Relaxed structures from a DFT study of HfCl4 adsorbed on β-Si3N4(10-10) with 4.5 NH2 and 4.5 NH per nm²

They can include metastable forms and reference structures, such as a clean host or a free molecule. Learned potentials proposed many of the starting structures, and made any amorphous part.

A slab (Cl4H30HfN54Si36), relaxed in r2SCAN+rVV10 with the first 48 atoms held:
125
Lattice="11.5584 0 0 -1.5723 11.451 0 0 0 30" pbc="T T F"
H 10.957 0.417 5
H 8.768 2.325 5
H 6.58 4.234 5
H 4.391 6.143 5
H 2.203 8.051 5
H 0.014 9.96 5
H 4.838 0.961 6.159
H 2.649 2.869 6.159
H 0.461 4.778 6.159
H 9.831 6.686 6.159
H 7.642 8.595 6.159
H 5.454 10.504 6.159
Si 10.872 0.317 6.477
Si 8.683 2.225 6.477
Si 6.495 4.134 6.477
Si 4.306 6.042 6.477
Si 2.118 7.951 6.477
Si -0.071 9.859 6.477
N 5.232 0.477 6.955
N 9.247 0.663 6.975
N 3.044 2.386 6.955
N 7.058 2.571 6.975
N 0.855 4.294 6.955
N 4.87 4.48 6.975
N 10.225 6.203 6.955
N 2.681 6.388 6.975
N 8.037 8.111 6.955
N 0.493 8.297 6.975
N 5.848 10.02 6.955
N 9.863 10.205 6.975
N 0.355 1.511 7.179
N 9.725 3.42 7.179
N 7.536 5.328 7.179
N 5.348 7.237 7.179
N 3.159 9.145 7.179
N 0.971 11.054 7.179
Si 1.998 1.187 7.629
Si -0.191 3.095 7.629
Si 9.18 5.003 7.629
Si 6.991 6.912 7.629
Si 4.803 8.82 7.629
Si 2.614 10.729 7.629
Si 6.138 1.516 7.997
Si 3.95 3.425 7.997
Si 1.761 5.333 7.997
Si -0.427 7.242 7.997
Si 8.943 9.15 7.997
Si 6.754 11.059 7.997
N 7.25 0.599 8.948
N 5.062 2.504 8.941
N 2.874 4.415 8.946
N 7.868 10.143 8.946
N 0.695 6.33 8.952
N 10.06 8.235 8.95
N 2.123 1.285 9.357
N -0.083 3.172 9.354
N 9.288 5.081 9.355
N 7.122 7.002 9.356
N 4.932 8.912 9.357
N 2.738 10.823 9.355
Si 3.247 0.372 10.307
Si 1.051 2.272 10.311
Si 10.417 4.169 10.308
Si 8.241 6.084 10.314
Si 6.065 8.001 10.305
Si 3.876 9.923 10.299
Si 7.388 0.745 10.673
Si 5.194 2.638 10.661
Si 3.003 4.549 10.668
Si 0.813 6.449 10.685
Si 10.183 8.37 10.678
Si 7.998 10.29 10.672
N 9.024 0.421 11.139
N 6.828 2.322 11.143
N 4.644 4.216 11.117
N 9.636 9.954 11.142
N 2.467 6.131 11.165
N 0.267 8.036 11.164
N 4.159 1.432 11.294
N 1.96 3.35 11.277
N -0.235 5.247 11.269
N 9.14 7.164 11.3
N 6.954 9.079 11.296
N 4.77 10.988 11.297
N 0.168 1.246 11.394
N 9.53 3.153 11.401
N 7.344 5.062 11.399
N 5.166 6.957 11.366
N 2.97 8.882 11.36
N 0.779 10.784 11.374
Si 5.7 5.373 11.827
Si 3.53 7.318 11.802
Si 1.339 9.211 11.809
Si 10.092 1.574 11.875
Si 7.897 3.477 11.863
Si -0.857 11.117 11.852
H 4.427 1.051 12.19
H 9.37 6.82 12.223
H 7.209 8.713 12.203
H 4.997 10.637 12.218
H 1.921 3.215 12.277
H -0.184 5.064 12.262
N 5.43 5.165 13.522
N 10.047 1.279 13.568
N 7.827 3.186 13.558
N 3.531 7.3 13.573
N 1.296 9.12 13.578
N -0.91 10.818 13.553
H 4.014 6.426 13.839
H 4.197 8.027 13.85
H 0.328 9.38 13.837
H 4.955 4.339 13.851
H 1.849 9.916 13.91
H 9.71 10.887 13.932
H 9.148 1.496 13.983
H 6.918 3.128 13.99
H 10.768 1.734 14.114
H -0.316 11.407 14.127
H 8.448 3.72 14.153
H 6.071 5.511 14.221
Cl 0.63 5.971 14.302
Hf 2.019 7.707 15.262
Cl 3.557 9.607 15.632
Cl 3.286 6.211 16.595
Cl 0.319 8.605 16.633

A slab (Cl4H30HfN54Si36), relaxed in r2SCAN+rVV10 with the first 48 atoms held:
125
Lattice="11.5584 0 0 -1.5723 11.451 0 0 0 30" pbc="T T F"
H 10.957 0.417 5
H 8.768 2.325 5
H 6.58 4.234 5
H 4.391 6.143 5
H 2.203 8.051 5
H 0.014 9.96 5
H 4.838 0.961 6.159
H 2.649 2.869 6.159
H 0.461 4.778 6.159
H 9.831 6.686 6.159
H 7.642 8.595 6.159
H 5.454 10.504 6.159
Si 10.872 0.317 6.477
Si 8.683 2.225 6.477
Si 6.495 4.134 6.477
Si 4.306 6.042 6.477
Si 2.118 7.951 6.477
Si -0.071 9.859 6.477
N 5.232 0.477 6.955
N 9.247 0.663 6.975
N 3.044 2.386 6.955
N 7.058 2.571 6.975
N 0.855 4.294 6.955
N 4.87 4.48 6.975
N 10.225 6.203 6.955
N 2.681 6.388 6.975
N 8.037 8.111 6.955
N 0.493 8.297 6.975
N 5.848 10.02 6.955
N 9.863 10.205 6.975
N 0.355 1.511 7.179
N 9.725 3.42 7.179
N 7.536 5.328 7.179
N 5.348 7.237 7.179
N 3.159 9.145 7.179
N 0.971 11.054 7.179
Si 1.998 1.187 7.629
Si -0.191 3.095 7.629
Si 9.18 5.003 7.629
Si 6.991 6.912 7.629
Si 4.803 8.82 7.629
Si 2.614 10.729 7.629
Si 6.138 1.516 7.997
Si 3.95 3.425 7.997
Si 1.761 5.333 7.997
Si -0.427 7.242 7.997
Si 8.943 9.15 7.997
Si 6.754 11.059 7.997
N 7.255 0.606 8.946
N 5.066 2.502 8.938
N 2.873 4.416 8.944
N 10.058 8.233 8.945
N 7.867 10.142 8.948
N 0.692 6.323 8.951
N 2.118 1.277 9.36
N -0.069 3.187 9.358
N 9.298 5.091 9.354
N 7.104 7 9.353
N 4.927 8.909 9.361
N 2.738 10.821 9.358
Si 3.245 0.364 10.317
Si 1.06 2.277 10.316
Si 10.441 4.194 10.309
Si 8.252 6.108 10.298
Si 6.061 8.007 10.313
Si 3.864 9.911 10.31
Si 7.387 0.739 10.668
Si 5.196 2.642 10.654
Si 3.007 4.565 10.664
Si 0.827 6.479 10.68
Si 10.196 8.383 10.672
Si 8.007 10.281 10.673
N 9.022 0.415 11.141
N 4.66 4.233 11.079
N 0.279 8.062 11.133
N 9.644 9.967 11.144
N 6.839 2.325 11.154
N 2.474 6.147 11.166
N 4.167 1.439 11.286
N 1.979 3.352 11.279
N -0.212 5.266 11.282
N 9.152 7.176 11.27
N 6.959 9.08 11.306
N 4.774 10.986 11.294
N 0.169 1.259 11.409
N 9.545 3.164 11.396
N 7.344 5.069 11.363
N 5.178 6.977 11.409
N 2.982 8.887 11.394
N 0.791 10.793 11.404
Si 7.908 3.511 11.806
Si 5.713 5.391 11.796
Si 10.089 1.571 11.854
Si 3.538 7.318 11.869
Si 1.346 9.209 11.871
Si -0.843 11.121 11.875
H 4.361 1.116 12.224
H 7.205 8.701 12.213
H 5.047 10.593 12.184
H 2.017 3.148 12.267
H -0.294 5.162 12.283
H 9.102 7.018 12.271
N 9.941 1.312 13.544
N 5.464 5.069 13.532
N 7.799 3.396 13.58
H 4.958 4.185 13.594
N 3.559 7.09 13.588
N 1.292 8.889 13.56
N -0.891 10.822 13.567
H 7.28 2.558 13.843
H 4.738 5.766 13.824
H 8.737 3.229 13.942
H 9.147 0.854 13.96
H 2.643 7.146 14.019
H 0.375 9.04 13.964
H 9.764 10.945 14
H 4.172 7.722 14.094
H 1.977 9.37 14.129
H -0.191 11.29 14.129
H 10.534 1.739 14.237
Cl 8.081 6.692 14.347
Hf 6.896 4.785 15.273
Cl 5.541 2.748 15.588
Cl 8.749 3.998 16.541
Cl 5.557 6.092 16.699

A slab (Cl4H30HfN54Si36), relaxed in r2SCAN+rVV10 with the first 48 atoms held:
125
Lattice="11.5584 0 0 -1.5723 11.451 0 0 0 30" pbc="T T F"
H 10.957 0.417 5
H 8.768 2.325 5
H 6.58 4.234 5
H 4.391 6.143 5
H 2.203 8.051 5
H 0.014 9.96 5
H 4.838 0.961 6.159
H 2.649 2.869 6.159
H 0.461 4.778 6.159
H 9.831 6.686 6.159
H 7.642 8.595 6.159
H 5.454 10.504 6.159
Si 10.872 0.317 6.477
Si 8.683 2.225 6.477
Si 6.495 4.134 6.477
Si 4.306 6.042 6.477
Si 2.118 7.951 6.477
Si -0.071 9.859 6.477
N 5.232 0.477 6.955
N 9.247 0.663 6.975
N 3.044 2.386 6.955
N 7.058 2.571 6.975
N 0.855 4.294 6.955
N 4.87 4.48 6.975
N 10.225 6.203 6.955
N 2.681 6.388 6.975
N 8.037 8.111 6.955
N 0.493 8.297 6.975
N 5.848 10.02 6.955
N 9.863 10.205 6.975
N 0.355 1.511 7.179
N 9.725 3.42 7.179
N 7.536 5.328 7.179
N 5.348 7.237 7.179
N 3.159 9.145 7.179
N 0.971 11.054 7.179
Si 1.998 1.187 7.629
Si -0.191 3.095 7.629
Si 9.18 5.003 7.629
Si 6.991 6.912 7.629
Si 4.803 8.82 7.629
Si 2.614 10.729 7.629
Si 6.138 1.516 7.997
Si 3.95 3.425 7.997
Si 1.761 5.333 7.997
Si -0.427 7.242 7.997
Si 8.943 9.15 7.997
Si 6.754 11.059 7.997
N 7.252 0.604 8.948
N 5.073 2.511 8.948
N 2.869 4.402 8.938
N 7.862 10.133 8.939
N 0.684 6.333 8.952
N 10.071 8.236 8.956
N 2.099 1.273 9.352
N -0.068 3.182 9.357
N 9.295 5.091 9.356
N 7.108 7.009 9.356
N 4.927 8.909 9.352
N 2.746 10.836 9.359
Si 3.252 0.393 10.296
Si 1.045 2.265 10.318
Si 10.423 4.174 10.308
Si 8.232 6.093 10.307
Si 6.043 7.994 10.313
Si 3.885 9.923 10.301
Si 7.383 0.76 10.678
Si 5.223 2.658 10.675
Si 3.001 4.532 10.655
Si 0.815 6.465 10.677
Si 10.195 8.37 10.687
Si 7.989 10.274 10.657
N 9.018 0.399 11.126
N 4.634 4.222 11.148
N 2.457 6.118 11.081
N 9.631 9.951 11.107
N 6.864 2.348 11.164
N 0.29 8.058 11.235
N 4.168 1.454 11.265
N 1.956 3.338 11.295
N -0.235 5.265 11.282
N 9.152 7.161 11.29
N 6.948 9.072 11.286
N 4.771 10.99 11.304
N 0.166 1.244 11.426
N 9.546 3.133 11.372
N 7.318 5.08 11.367
N 5.144 6.978 11.408
N 2.985 8.866 11.352
N 0.771 10.815 11.365
Si 3.491 7.276 11.817
Si 1.384 9.278 11.815
Si -0.875 11.099 11.842
Si 10.071 1.557 11.851
Si 7.935 3.539 11.893
Si 5.692 5.391 11.852
H 2.131 3.017 12.237
H 9.308 6.838 12.235
H 5.108 10.563 12.159
H 4.011 1.424 12.263
H -0.156 5.008 12.256
H 7.051 8.814 12.256
N 9.913 1.233 13.528
N 5.563 5.119 13.544
N 3.074 7.002 13.486
N -0.983 10.654 13.518
N 8.049 3.635 13.593
N 1.584 9.433 13.616
H 2.715 6.073 13.651
H 9.626 10.416 13.772
H 9.063 0.837 13.901
H 4.748 4.659 13.914
H 1.902 8.494 13.92
H 0.634 9.629 13.973
H 8.555 2.895 14.051
H 7.187 3.852 14.073
H 10.472 1.681 14.237
H 5.947 5.775 14.207
H 3.743 7.247 14.202
H -0.657 11.354 14.174
Cl 2.902 1.161 14.407
Cl 4.842 9.357 14.364
Cl 6.169 1.159 14.607
Hf 2.993 10.869 14.689
Cl 2.519 10.334 16.878

A slab (H30N54Si36), relaxed in r2SCAN+rVV10 with the first 48 atoms held:
120
Lattice="11.5584 0 0 -1.5723 11.451 0 0 0 26" pbc="T T F"
H 10.957 0.417 5
H 8.768 2.325 5
H 6.58 4.234 5
H 4.391 6.143 5
H 2.203 8.051 5
H 0.014 9.96 5
H 4.838 0.961 6.159
H 2.649 2.869 6.159
H 0.461 4.778 6.159
H 9.831 6.686 6.159
H 7.642 8.595 6.159
H 5.454 10.504 6.159
Si 10.872 0.317 6.477
Si 8.683 2.225 6.477
Si 6.495 4.134 6.477
Si 4.306 6.042 6.477
Si 2.118 7.951 6.477
Si -0.071 9.859 6.477
N 5.232 0.477 6.955
N 9.247 0.663 6.975
N 3.044 2.386 6.955
N 7.058 2.571 6.975
N 0.855 4.294 6.955
N 4.87 4.48 6.975
N 10.225 6.203 6.955
N 2.681 6.388 6.975
N 8.037 8.111 6.955
N 0.493 8.297 6.975
N 5.848 10.02 6.955
N 9.863 10.205 6.975
N 0.355 1.511 7.179
N 9.725 3.42 7.179
N 7.536 5.328 7.179
N 5.348 7.237 7.179
N 3.159 9.145 7.179
N 0.971 11.054 7.179
Si 1.998 1.187 7.629
Si -0.191 3.095 7.629
Si 9.18 5.003 7.629
Si 6.991 6.912 7.629
Si 4.803 8.82 7.629
Si 2.614 10.729 7.629
Si 6.138 1.516 7.997
Si 3.95 3.425 7.997
Si 1.761 5.333 7.997
Si -0.427 7.242 7.997
Si 8.943 9.15 7.997
Si 6.754 11.059 7.997
N 7.25 0.6 8.945
N 5.062 2.508 8.945
N 2.873 4.416 8.945
N 0.685 6.325 8.945
N 10.055 8.233 8.945
N 7.866 10.142 8.944
N 2.126 1.268 9.358
N -0.063 3.175 9.358
N 9.307 5.084 9.358
N 7.119 6.992 9.358
N 4.931 8.902 9.358
N 2.743 10.811 9.358
Si 3.24 0.343 10.309
Si 1.051 2.251 10.309
Si 10.421 4.158 10.309
Si 8.233 6.067 10.309
Si 6.045 7.976 10.309
Si 3.857 9.885 10.308
Si 7.367 0.722 10.671
Si 5.179 2.631 10.671
Si 2.991 4.54 10.671
Si 0.802 6.448 10.672
Si 10.172 8.357 10.671
Si 7.984 10.265 10.671
N 9 0.388 11.146
N 6.812 2.297 11.147
N 4.623 4.205 11.145
N 2.435 6.113 11.147
N 0.246 8.022 11.147
N 9.617 9.931 11.145
N 4.141 1.416 11.309
N 1.953 3.324 11.308
N -0.237 5.233 11.309
N 9.134 7.141 11.308
N 6.945 9.05 11.309
N 4.758 10.958 11.31
N 0.157 1.208 11.367
N 9.527 3.116 11.367
N 7.338 5.024 11.366
N 5.149 6.933 11.365
N 2.961 8.842 11.364
N 0.773 10.75 11.366
Si 10.086 1.541 11.844
Si 7.897 3.45 11.844
Si 5.709 5.359 11.843
Si 3.52 7.268 11.842
Si 1.333 9.176 11.843
Si -0.856 11.084 11.843
H 4.532 0.951 12.12
H 2.337 2.865 12.124
H 0.149 4.772 12.123
H 9.52 6.681 12.123
H 7.334 8.587 12.12
H 5.151 10.493 12.119
N 10.037 1.282 13.554
N 7.849 3.193 13.554
N 5.66 5.104 13.553
N 3.473 7.012 13.552
N 1.287 8.918 13.553
N -0.904 10.823 13.552
H 9.129 1.525 13.94
H 6.941 3.432 13.941
H 4.755 5.357 13.94
H 2.562 7.251 13.935
H 0.382 9.165 13.943
H 9.745 11.063 13.938
H 10.745 1.792 14.069
H 8.556 3.705 14.069
H 6.375 5.61 14.064
H 4.176 7.532 14.066
H 2.001 9.421 14.066
H -0.198 11.335 14.068
